Relaxed surfaces of La2Ag2Sn3 (Cmcm)

Miller indices refer to the conventional cell with roughly a = 4.8 Å, b = 20.5 Å, c = 7.6 Å. A slab's termination, or an adsorbate's site, needn't be the most stable one. Unless it was free, the lattice is the bulk crystal's, which may come from another functional.

A (112) slab (12 Ag, 12 La and 18 Sn atoms), relaxed in r2SCAN:
42
Lattice="10.5081 0 0 -2.1921 11.9992 0 0 0 23.3124" pbc="T T F"
Sn 8.714 4.771 8.063
Ag 5.188 10.053 8.085
Sn 6.024 0.402 8.244
La 6.156 6.555 8.532
Sn 7.808 9.419 8.52
Sn -0.527 11.155 8.451
La 9.414 1.038 8.619
Ag 6.74 3.058 8.872
La -0.015 7.471 8.95
Sn 0.699 3.966 8.964
La 3.228 1.804 9.143
Ag 3.064 5.369 9.123
Sn 3.343 8.11 9.192
Ag 1.91 10.572 9.659
Sn 5.058 4.154 10.841
Ag 5.965 1.318 10.966
Sn 7.553 8.042 11.114
La 5.1 10.291 11.127
Sn 0.723 2.447 11.465
La 8.424 4.645 11.537
Ag 4.931 6.998 11.528
Sn 8.689 1.192 11.848
Ag 2.288 8.64 11.784
La -1.204 10.994 11.775
La 2.12 5.347 12.185
Sn -0.333 7.597 12.199
Ag 3.447 2.321 12.346
Sn 2.162 11.484 12.472
Ag 5.31 5.067 13.653
Sn 3.877 7.528 14.121
La 6.184 1.835 14.169
Ag 4.156 10.269 14.19
Sn 6.521 11.673 14.349
Ag 2.672 0.581 14.44
La 7.235 8.167 14.363
La -0.001 2.601 14.693
Sn -0.588 6.219 14.792
La 1.064 9.083 14.78
Sn 7.747 4.484 14.862
Sn 3.388 3.237 15.068
Ag 2.032 5.586 15.228
Sn -1.494 10.867 15.249

A (112) slab with H2O added as an adsorbate (12 Ag, 2 H, 12 La, 1 O and 18 Sn atoms), relaxed in r2SCAN with the first 21 atoms held:
45
Lattice="10.5081 0 0 -2.1921 11.9992 0 0 0 23.3124" pbc="T T F"
Sn 8.714 4.771 6.813
Ag 5.188 10.053 6.835
Sn 6.024 0.402 6.994
Sn -0.527 11.155 7.201
La 6.156 6.555 7.282
Sn 7.808 9.419 7.27
La 9.414 1.038 7.369
Ag 6.74 3.058 7.622
Sn 0.699 3.966 7.714
La -0.015 7.471 7.7
La 3.228 1.804 7.893
Ag 3.064 5.369 7.873
Sn 3.343 8.11 7.942
Ag 1.91 10.572 8.409
Sn 5.058 4.154 9.591
Ag 5.965 1.318 9.716
Sn 7.553 8.042 9.864
La 5.1 10.291 9.877
Sn 0.723 2.447 10.215
La 8.424 4.645 10.287
Ag 4.931 6.998 10.278
Ag 2.286 8.642 10.529
La -1.205 10.998 10.539
Sn 8.69 1.19 10.608
La 2.116 5.341 10.937
Sn -0.332 7.593 10.941
Ag 3.446 2.318 11.095
Sn 2.164 11.485 11.219
Ag 5.285 5.064 12.391
La 6.192 1.84 12.917
Sn 3.873 7.531 12.866
Ag 4.162 10.271 12.936
La 7.226 8.155 13.11
Sn 6.517 11.682 13.125
Ag 2.67 0.581 13.188
La -0.037 2.616 13.538
Sn -0.587 6.216 13.529
La 1.066 9.075 13.526
Sn 7.709 4.523 13.608
Sn 3.405 3.243 13.816
Ag 2.034 5.585 13.982
Sn -1.49 10.835 13.993
H 0.669 1.094 16.009
O 0.58 2.063 15.997
H 1.495 2.386 16.054

A (112) slab with NH3 added as an adsorbate (12 Ag, 3 H, 12 La, 1 N and 18 Sn atoms), relaxed in r2SCAN with the first 21 atoms held:
46
Lattice="10.5081 0 0 -2.1921 11.9992 0 0 0 23.3124" pbc="T T F"
Sn 8.714 4.771 6.813
Ag 5.188 10.053 6.835
Sn 6.024 0.402 6.994
Sn -0.527 11.155 7.201
La 6.156 6.555 7.282
Sn 7.808 9.419 7.27
La 9.414 1.038 7.369
Ag 6.74 3.058 7.622
Sn 0.699 3.966 7.714
La -0.015 7.471 7.7
La 3.228 1.804 7.893
Ag 3.064 5.369 7.873
Sn 3.343 8.11 7.942
Ag 1.91 10.572 8.409
Sn 5.058 4.154 9.591
Ag 5.965 1.318 9.716
Sn 7.553 8.042 9.864
La 5.1 10.291 9.877
Sn 0.723 2.447 10.215
La 8.424 4.645 10.287
Ag 4.931 6.998 10.278
Ag 2.285 8.645 10.529
La -1.206 11 10.539
Sn 8.691 1.19 10.607
La 2.116 5.345 10.933
Sn -0.333 7.592 10.943
Ag 3.442 2.32 11.101
Sn 2.157 11.491 11.221
Ag 5.29 5.069 12.395
La 6.189 1.845 12.908
Sn 3.874 7.536 12.866
Ag 4.154 10.277 12.937
La 7.229 8.163 13.108
Sn 6.513 11.68 13.123
Ag 2.673 0.589 13.208
La -0.026 2.614 13.527
Sn -0.587 6.225 13.541
La 1.062 9.083 13.52
Sn 7.716 4.519 13.618
Sn 3.403 3.245 13.826
Ag 2.037 5.592 13.976
Sn -1.493 10.85 13.998
N 0.147 2.321 16.168
H 0.138 1.327 16.379
H 1.048 2.682 16.467
H 9.935 2.768 16.724
